Relaxed structures from a DFT study of the (102)[010] symmetric tilt grain boundary in β-Sn

They can include metastable forms and reference structures, such as a clean host or a free molecule. Learned potentials proposed many of the starting structures, and made any amorphous part.

One form of the boundary (Sn76), relaxed in r2SCAN:
76
Lattice="5.8834 0 0 0 12.1911 0 0 0 30.0051" pbc="T T T"
Sn 2.942 2.663 0.198
Sn 2.942 11.801 0.154
Sn 0 2.999 0.915
Sn 0 6.045 1.079
Sn 2.942 6.146 1.676
Sn 2.942 9.192 1.841
Sn 0 0.39 2.601
Sn 0 9.529 2.557
Sn 2.942 0.64 3.123
Sn 2.942 3.667 3.416
Sn 0 6.895 4.138
Sn 0 3.804 4.193
Sn 2.942 7.025 4.76
Sn 2.942 10.172 4.794
Sn 0 10.382 5.548
Sn 0 1.188 5.752
Sn 2.942 1.19 6.226
Sn 2.942 4.383 6.405
Sn 0 4.864 7.076
Sn 0 7.817 7.262
Sn 2.942 8.449 7.52
Sn 2.942 11.314 8.448
Sn 0 2.332 8.598
Sn 2.942 2.332 9.16
Sn 0 11.314 9.31
Sn 0 8.449 10.238
Sn 2.942 7.817 10.496
Sn 2.942 4.864 10.682
Sn 0 4.383 11.353
Sn 0 1.19 11.532
Sn 2.942 1.188 12.006
Sn 2.942 10.382 12.21
Sn 0 7.025 12.998
Sn 0 10.172 12.964
Sn 2.942 3.804 13.565
Sn 2.942 6.895 13.62
Sn 0 3.667 14.342
Sn 0 0.64 14.635
Sn 2.942 0.39 15.156
Sn 2.942 9.529 15.2
Sn 0 9.192 15.917
Sn 0 6.146 16.082
Sn 2.942 6.045 16.679
Sn 2.942 2.999 16.843
Sn 0 2.663 17.56
Sn 0 11.801 17.604
Sn 2.942 11.551 18.125
Sn 2.942 8.524 18.418
Sn 0 5.297 19.14
Sn 0 8.387 19.195
Sn 2.942 2.019 19.797
Sn 2.942 5.166 19.762
Sn 0 1.81 20.55
Sn 0 11.003 20.755
Sn 2.942 11.001 21.229
Sn 2.942 7.808 21.408
Sn 0 7.327 22.079
Sn 0 4.374 22.264
Sn 2.942 3.742 22.522
Sn 2.942 0.877 23.451
Sn 0 9.859 23.601
Sn 2.942 9.859 24.162
Sn 0 0.877 24.312
Sn 0 3.742 25.24
Sn 2.942 4.374 25.499
Sn 2.942 7.327 25.684
Sn 0 7.808 26.355
Sn 0 11.001 26.534
Sn 2.942 11.003 27.008
Sn 2.942 1.81 27.213
Sn 0 2.019 27.966
Sn 0 5.166 28
Sn 2.942 5.297 28.622
Sn 2.942 8.387 28.567
Sn 0 8.524 29.345
Sn 0 11.551 29.637

One form of the boundary (Sn76), relaxed in r2SCAN:
76
Lattice="5.8834 0 0 0 12.1911 0 0 0 30.1972" pbc="T T T"
Sn 4.413 4.44 0.189
Sn 1.471 7.661 0.657
Sn 1.471 10.673 0.735
Sn 4.413 10.921 1.448
Sn 4.413 1.827 1.743
Sn 1.471 5.133 2.505
Sn 1.471 2.086 2.556
Sn 4.413 8.311 3.077
Sn 4.413 5.271 3.276
Sn 1.471 11.514 3.622
Sn 1.471 8.152 3.817
Sn 4.413 11.823 4.405
Sn 4.413 2.629 4.897
Sn 1.471 2.911 5.526
Sn 1.471 5.848 5.952
Sn 4.413 9.26 6.042
Sn 4.413 6.332 6.319
Sn 1.471 10.058 6.279
Sn 1.471 0.612 7.468
Sn 4.413 0.983 7.68
Sn 1.471 6.465 8.936
Sn 4.413 10.3 8.866
Sn 1.471 9.416 9.243
Sn 4.413 6.126 9.363
Sn 4.413 3.183 9.685
Sn 1.471 3.106 10.401
Sn 1.471 0.032 10.563
Sn 4.413 8.55 11.384
Sn 4.413 11.915 11.438
Sn 1.471 5.632 12.056
Sn 1.471 8.654 12.193
Sn 4.413 2.454 12.661
Sn 4.413 5.505 12.764
Sn 1.471 2.179 13.373
Sn 1.471 11.305 13.699
Sn 4.413 11.021 14.361
Sn 4.413 8.001 14.605
Sn 1.471 4.731 15.082
Sn 1.471 7.751 15.288
Sn 4.413 1.518 15.833
Sn 4.413 4.531 15.755
Sn 1.471 1.27 16.546
Sn 1.471 10.364 16.842
Sn 4.413 7.058 17.603
Sn 4.413 10.105 17.655
Sn 1.471 3.88 18.175
Sn 1.471 6.92 18.375
Sn 4.413 0.677 18.72
Sn 4.413 4.039 18.916
Sn 1.471 0.368 19.504
Sn 1.471 9.563 19.995
Sn 4.413 9.28 20.624
Sn 1.471 2.931 21.141
Sn 4.413 6.343 21.051
Sn 4.413 2.133 21.377
Sn 1.471 5.859 21.418
Sn 4.413 11.579 22.567
Sn 1.471 11.208 22.779
Sn 1.471 1.891 23.964
Sn 4.413 5.726 24.034
Sn 4.413 2.775 24.341
Sn 1.471 6.066 24.462
Sn 1.471 9.009 24.783
Sn 4.413 9.085 25.5
Sn 4.413 12.159 25.661
Sn 1.471 0.277 26.537
Sn 1.471 3.641 26.483
Sn 4.413 6.559 27.154
Sn 4.413 3.537 27.292
Sn 1.471 9.737 27.76
Sn 1.471 6.686 27.863
Sn 4.413 10.012 28.472
Sn 4.413 0.886 28.798
Sn 1.471 1.17 29.46
Sn 1.471 4.19 29.703
Sn 4.413 7.46 30.181

One form of the boundary (Sn72), relaxed in r2SCAN:
72
Lattice="5.8834 0 0 0 12.1911 0 0 0 27.6439" pbc="T T T"
Sn 1.471 7.879 0.091
Sn 4.413 11.029 0.164
Sn 4.413 8.003 0.339
Sn 1.471 11.029 0.444
Sn 1.471 2.383 1.392
Sn 4.413 2.322 1.761
Sn 4.413 5.351 1.8
Sn 1.471 5.428 2.138
Sn 1.471 8.975 3.13
Sn 4.413 11.799 3.156
Sn 4.413 8.788 3.415
Sn 1.471 12.181 3.384
Sn 1.471 3.099 4.667
Sn 4.413 2.99 4.824
Sn 4.413 6.045 4.816
Sn 1.471 6.293 5.088
Sn 4.413 0.198 6.168
Sn 1.471 9.085 6.432
Sn 1.471 12.141 6.44
Sn 4.413 9.195 6.589
Sn 1.471 2.692 7.841
Sn 4.413 6.086 7.872
Sn 4.413 2.879 8.126
Sn 1.471 5.703 8.1
Sn 4.413 11.523 9.118
Sn 1.471 8.418 9.495
Sn 1.471 11.447 9.456
Sn 4.413 8.478 9.864
Sn 4.413 4.934 10.812
Sn 1.471 1.907 10.916
Sn 1.471 4.934 11.092
Sn 4.413 1.784 11.165
Sn 4.413 10.805 12.254
Sn 1.471 10.665 12.498
Sn 1.471 7.622 12.58
Sn 4.413 7.482 12.824
Sn 4.413 4.312 13.913
Sn 1.471 1.162 13.986
Sn 1.471 4.189 14.161
Sn 4.413 1.162 14.266
Sn 4.413 9.808 15.214
Sn 1.471 6.84 15.622
Sn 1.471 9.869 15.583
Sn 4.413 6.763 15.96
Sn 1.471 0.392 16.978
Sn 4.413 3.216 16.952
Sn 4.413 0.01 17.206
Sn 1.471 3.403 17.237
Sn 4.413 9.092 18.489
Sn 1.471 6.146 18.638
Sn 1.471 9.202 18.646
Sn 4.413 5.898 18.91
Sn 1.471 11.994 19.99
Sn 4.413 0.05 20.262
Sn 4.413 3.106 20.254
Sn 1.471 2.997 20.411
Sn 1.471 6.106 21.694
Sn 4.413 9.499 21.663
Sn 4.413 6.488 21.922
Sn 1.471 9.312 21.948
Sn 1.471 0.668 22.94
Sn 4.413 0.744 23.278
Sn 4.413 3.773 23.317
Sn 1.471 3.713 23.686
Sn 1.471 7.258 24.634
Sn 4.413 10.284 24.738
Sn 4.413 7.257 24.914
Sn 1.471 10.408 24.986
Sn 1.471 1.386 26.076
Sn 4.413 1.527 26.32
Sn 4.413 4.569 26.402
Sn 1.471 4.709 26.646

One form of the boundary (Sn154), relaxed in r2SCAN:
154
Lattice="11.7668 0 0 0 12.1911 0 0 0 30.3646" pbc="T T T"
Sn 5.883 0.639 0.397
Sn 11.762 0.593 0.365
Sn 0.014 9.762 0.472
Sn 5.867 9.797 0.476
Sn 2.935 0.738 1.025
Sn 8.826 0.802 1.032
Sn 8.822 3.856 1.187
Sn 2.925 3.84 1.263
Sn 5.865 4.078 1.95
Sn 11.762 4.107 2
Sn 0.001 7.139 2.038
Sn 5.878 7.126 1.96
Sn 2.944 7.258 2.688
Sn 8.818 7.355 2.651
Sn 2.941 10.413 2.805
Sn 8.833 10.471 2.871
Sn 0.013 1.43 3.438
Sn 5.872 1.443 3.507
Sn 0.022 10.622 3.55
Sn 5.871 10.639 3.521
Sn 2.933 2.035 4.001
Sn 8.836 1.564 4.138
Sn 8.799 4.669 4.103
Sn 5.95 4.941 4.989
Sn 2.911 5.01 4.989
Sn 5.906 7.997 5.006
Sn 11.604 4.995 5.118
Sn 0.001 7.998 5.095
Sn 8.829 8.415 5.619
Sn 2.971 8.236 5.714
Sn 2.95 11.266 5.8
Sn 8.846 11.352 6.039
Sn 0.017 2.212 6.368
Sn 5.904 2.276 6.45
Sn 5.878 11.332 6.843
Sn 0.041 11.32 6.891
Sn 2.961 1.895 7.08
Sn 8.815 2.314 7.182
Sn 9.947 5.063 7.642
Sn 6.924 5.584 7.765
Sn 5.855 8.476 8.134
Sn 2.836 4.729 8.157
Sn 0.147 8.584 8.171
Sn 2.966 7.646 8.642
Sn 9.003 7.836 8.612
Sn 5.861 0.784 9.443
Sn 11.752 1.001 9.38
Sn 5.35 3.862 9.549
Sn 0.27 4.091 9.512
Sn 8.805 1.137 9.919
Sn 2.91 0.954 10.001
Sn 2.953 10.183 10.34
Sn 8.84 10.352 10.439
Sn 5.879 6.664 10.997
Sn 0.001 9.798 11.022
Sn 5.917 9.787 10.962
Sn 0.023 6.71 11.062
Sn 8.829 6.552 11.528
Sn 2.954 6.535 11.697
Sn 2.92 3.456 11.81
Sn 8.81 3.512 11.767
Sn 0.003 0.292 12.495
Sn 5.879 0.298 12.543
Sn 11.714 3.31 12.515
Sn 5.915 3.318 12.556
Sn 8.828 0.024 13.194
Sn 2.941 0.07 13.206
Sn 2.932 9.171 13.213
Sn 8.836 9.065 13.334
Sn 0.024 8.948 14.047
Sn 5.866 8.959 13.96
Sn 0.005 5.907 14.066
Sn 5.881 5.93 14.061
Sn 8.826 2.705 14.772
Sn 2.943 5.743 14.786
Sn 8.826 5.764 14.781
Sn 2.944 2.682 14.881
Sn 0.005 11.598 15.547
Sn 5.884 11.553 15.579
Sn 5.9 2.394 15.658
Sn 11.753 2.43 15.655
Sn 2.94 11.389 16.214
Sn 8.832 11.453 16.207
Sn 2.945 8.335 16.369
Sn 8.841 8.351 16.445
Sn 5.888 5.066 17.143
Sn 5.902 8.113 17.132
Sn -0.001 5.053 17.221
Sn 0.005 8.084 17.182
Sn 2.949 4.836 17.834
Sn 8.823 4.933 17.87
Sn 8.826 1.778 17.987
Sn 2.934 1.72 18.053
Sn 11.754 10.761 18.62
Sn 5.895 1.552 18.703
Sn 11.745 1.569 18.732
Sn 5.894 10.748 18.689
Sn 8.834 10.157 19.184
Sn 2.967 7.522 19.285
Sn 2.931 10.627 19.321
Sn 5.861 4.194 20.188
Sn 8.856 7.182 20.171
Sn 5.817 7.251 20.171
Sn -0.001 4.193 20.278
Sn 0.163 7.196 20.3
Sn 2.938 3.776 20.801
Sn 8.795 3.955 20.896
Sn 8.817 0.925 20.983
Sn 2.921 0.84 21.221
Sn 5.863 9.915 21.632
Sn 11.75 9.979 21.551
Sn 5.889 0.859 22.026
Sn 11.726 0.871 22.073
Sn 8.806 10.296 22.262
Sn 2.952 9.877 22.364
Sn 1.82 7.128 22.824
Sn 4.842 6.607 22.948
Sn 5.912 3.715 23.317
Sn 8.93 7.462 23.339
Sn 11.619 3.608 23.353
Sn 2.764 4.356 23.794
Sn 8.801 4.545 23.824
Sn 0.015 11.19 24.563
Sn 5.906 11.407 24.625
Sn 11.497 8.1 24.694
Sn 6.417 8.329 24.731
Sn 2.961 11.054 25.101
Sn 8.857 11.237 25.184
Sn 8.814 2.008 25.522
Sn 2.926 1.839 25.622
Sn 5.849 2.404 26.144
Sn 11.766 2.393 26.204
Sn 5.888 5.527 26.18
Sn 11.744 5.481 26.244
Sn 2.938 5.639 26.71
Sn 8.813 5.656 26.879
Sn 2.956 8.679 26.95
Sn 8.846 8.735 26.992
Sn 0.053 8.881 27.697
Sn 5.852 8.874 27.738
Sn 5.888 11.893 27.725
Sn 11.764 11.9 27.677
Sn 8.834 3.02 28.396
Sn 8.826 12.121 28.389
Sn 2.939 12.167 28.377
Sn 2.931 3.127 28.516
Sn 5.901 3.232 29.142
Sn 11.743 3.243 29.229
Sn 5.886 6.261 29.243
Sn 11.761 6.284 29.249
Sn 2.941 6.427 29.963
Sn 8.824 6.449 29.968
Sn 2.94 9.486 29.954
Sn 8.823 9.509 30.063

One form of the boundary (Sn72), relaxed in r2SCAN:
72
Lattice="5.8834 0 0 0 12.1911 0 0 0 28.7263" pbc="T T T"
Sn 2.942 9.072 0.322
Sn 2.942 12.081 0.308
Sn 0 0.111 0.896
Sn 0 3.119 0.881
Sn 2.942 3.422 1.604
Sn 2.942 6.473 1.911
Sn 0 6.747 2.68
Sn 0 9.779 2.664
Sn 2.942 0.819 3.269
Sn 2.942 9.953 3.437
Sn 0 3.982 3.807
Sn 0 0.622 4.069
Sn 2.942 4.271 4.686
Sn 2.942 7.298 4.906
Sn 0 7.493 5.66
Sn 0 10.421 6.086
Sn 2.942 1.63 6.257
Sn 0 2.514 6.46
Sn 2.942 10.89 6.477
Sn 0 5.284 7.679
Sn 2.942 5.284 7.887
Sn 2.942 2.514 9.107
Sn 0 10.89 9.09
Sn 0 1.63 9.309
Sn 2.942 10.421 9.481
Sn 2.942 7.493 9.906
Sn 0 7.298 10.66
Sn 0 4.271 10.881
Sn 2.942 0.622 11.497
Sn 2.942 3.982 11.76
Sn 0 9.953 12.129
Sn 0 0.819 12.297
Sn 2.942 6.747 12.887
Sn 2.942 9.779 12.903
Sn 0 6.473 13.656
Sn 0 3.422 13.962
Sn 2.942 0.111 14.671
Sn 2.942 3.119 14.685
Sn 0 9.072 15.244
Sn 0 12.081 15.259
Sn 2.942 8.769 15.968
Sn 2.942 5.718 16.274
Sn 0 2.412 17.027
Sn 0 5.444 17.043
Sn 2.942 11.372 17.632
Sn 2.942 2.238 17.801
Sn 0 8.209 18.17
Sn 0 11.569 18.432
Sn 2.942 7.921 19.049
Sn 2.942 4.893 19.27
Sn 0 4.698 20.024
Sn 0 1.77 20.449
Sn 2.942 10.561 20.621
Sn 2.942 1.301 20.84
Sn 0 9.677 20.823
Sn 0 6.907 22.042
Sn 2.942 6.907 22.25
Sn 0 1.301 23.453
Sn 2.942 9.677 23.47
Sn 0 10.561 23.672
Sn 2.942 1.77 23.844
Sn 2.942 4.698 24.269
Sn 0 4.893 25.023
Sn 0 7.921 25.244
Sn 2.942 11.569 25.861
Sn 2.942 8.209 26.123
Sn 0 2.238 26.492
Sn 0 11.372 26.661
Sn 2.942 5.444 27.25
Sn 2.942 2.412 27.266
Sn 0 5.718 28.019
Sn 0 8.769 28.325

The cleaved cell (Sn76), relaxed in r2SCAN:
76
Lattice="5.8834 0 0 0 12.1911 0 0 0 43.0051" pbc="T T F"
Sn 0.003 12.175 6.836
Sn 2.945 1.055 7.234
Sn 2.945 10.292 7.818
Sn 0.003 6.456 8.108
Sn 0.003 9.471 8.144
Sn 2.945 6.551 9.05
Sn 2.945 3.458 9.12
Sn 0.003 0.398 9.777
Sn 0.003 3.422 9.798
Sn 2.945 0.19 10.304
Sn 2.945 9.255 10.649
Sn 0.003 6.137 11.163
Sn 0.003 9.184 11.217
Sn 2.945 5.901 12.011
Sn 2.945 2.86 12.133
Sn 0.003 2.557 12.834
Sn 0.003 11.716 12.932
Sn 2.945 11.407 13.366
Sn 2.945 8.357 13.828
Sn 0.003 8.185 14.416
Sn 0.003 5.115 14.509
Sn 2.945 4.967 15.068
Sn 2.945 1.807 15.315
Sn 0.003 10.819 15.941
Sn 0.003 1.637 15.96
Sn 2.945 10.778 16.501
Sn 2.945 7.569 16.785
Sn 0.003 7.305 17.394
Sn 0.003 4.354 17.522
Sn 2.945 3.883 17.961
Sn 2.945 0.944 18.544
Sn 0.003 9.865 18.868
Sn 0.003 0.937 19.391
Sn 2.945 10.03 19.481
Sn 0.003 3.749 20.547
Sn 2.945 4.53 20.874
Sn 2.945 7.495 21.04
Sn 0.003 8.058 21.624
Sn 0.003 11.217 21.824
Sn 2.945 11.25 22.242
Sn 2.945 2.023 22.661
Sn 0.003 2.318 23.328
Sn 0.003 5.435 23.297
Sn 2.945 5.567 23.934
Sn 2.945 8.688 23.908
Sn 0.003 8.837 24.664
Sn 0.003 11.866 24.898
Sn 2.945 3.009 25.61
Sn 2.945 12.132 25.587
Sn 0.003 3.233 26.327
Sn 0.003 6.296 26.32
Sn 2.945 6.413 27.066
Sn 2.945 9.481 27.147
Sn 0.003 0.58 27.919
Sn 0.003 9.724 27.861
Sn 2.945 0.793 28.532
Sn 2.945 3.846 28.755
Sn 0.003 4.04 29.413
Sn 0.003 7.081 29.39
Sn 2.945 7.384 30.04
Sn 2.945 10.467 30.225
Sn 0.003 1.534 31.121
Sn 0.003 10.677 31.076
Sn 2.945 4.845 31.791
Sn 2.945 1.763 32.005
Sn 0.003 7.906 32.426
Sn 0.003 4.908 32.559
Sn 2.945 8.094 33.238
Sn 2.945 11.132 33.274
Sn 0.003 11.012 34.143
Sn 0.003 1.838 34.168
Sn 2.945 5.005 34.889
Sn 2.945 1.925 35.03
Sn 0.003 8.292 35.406
Sn 0.003 4.534 35.509
Sn 2.945 7.625 36.169

The cleaved cell (Sn76), relaxed in r2SCAN with forces of up to 0.12 eV/Å left:
76
Lattice="5.8834 0 0 0 12.1911 0 0 0 43.0051" pbc="T T F"
Sn 0.003 8.825 7.133
Sn 2.945 7.904 7.214
Sn 2.945 4.957 7.552
Sn 0.003 4.444 7.815
Sn 0.003 1.532 8.28
Sn 2.945 1.133 8.706
Sn 2.945 10.338 8.996
Sn 0.003 6.988 9.523
Sn 0.003 10.295 9.712
Sn 2.945 6.852 10.21
Sn 2.945 3.748 10.365
Sn 0.003 3.667 10.826
Sn 0.003 0.685 11.294
Sn 2.945 0.395 11.751
Sn 2.945 9.474 11.912
Sn 0.003 9.062 12.542
Sn 0.003 6.071 12.829
Sn 2.945 5.912 13.342
Sn 2.945 2.866 13.61
Sn 0.003 2.523 14.342
Sn 0.003 11.64 14.301
Sn 2.945 11.457 14.753
Sn 2.945 8.417 15.158
Sn 0.003 8.27 15.738
Sn 0.003 5.171 15.86
Sn 2.945 4.997 16.461
Sn 2.945 1.835 16.613
Sn 0.003 1.693 17.349
Sn 0.003 10.882 17.335
Sn 2.945 10.911 17.866
Sn 2.945 7.635 18.113
Sn 0.003 7.206 18.663
Sn 0.003 4.274 19.033
Sn 2.945 3.719 19.277
Sn 2.945 0.812 20.061
Sn 0.003 9.755 20.216
Sn 2.945 9.637 20.697
Sn 0.003 0.747 20.821
Sn 0.003 3.54 21.99
Sn 2.945 4.253 22.28
Sn 2.945 7.204 22.403
Sn 0.003 7.755 22.874
Sn 0.003 10.95 23.156
Sn 2.945 10.94 23.493
Sn 2.945 1.686 24.068
Sn 0.003 1.998 24.696
Sn 0.003 5.175 24.712
Sn 2.945 8.417 25.231
Sn 2.945 5.31 25.321
Sn 0.003 8.48 25.884
Sn 0.003 11.523 26.234
Sn 2.945 11.782 26.785
Sn 2.945 2.714 27.003
Sn 0.003 3.015 27.606
Sn 0.003 6.064 27.765
Sn 2.945 6.168 28.445
Sn 2.945 9.188 28.559
Sn 0.003 9.512 29.02
Sn 0.003 0.404 29.289
Sn 2.945 0.751 29.648
Sn 2.945 3.722 30.26
Sn 0.003 4.009 30.814
Sn 0.003 7.089 30.972
Sn 2.945 10.314 31.398
Sn 2.945 7.127 31.573
Sn 0.003 10.44 32.063
Sn 0.003 1.364 32.362
Sn 2.945 1.251 33.095
Sn 2.945 4.425 33.288
Sn 0.003 4.921 33.735
Sn 0.003 7.944 33.985
Sn 2.945 8.944 34.09
Sn 0.003 11.544 34.886
Sn 0.003 2.352 35.325
Sn 2.945 11.755 35.594
Sn 2.945 2.685 35.872
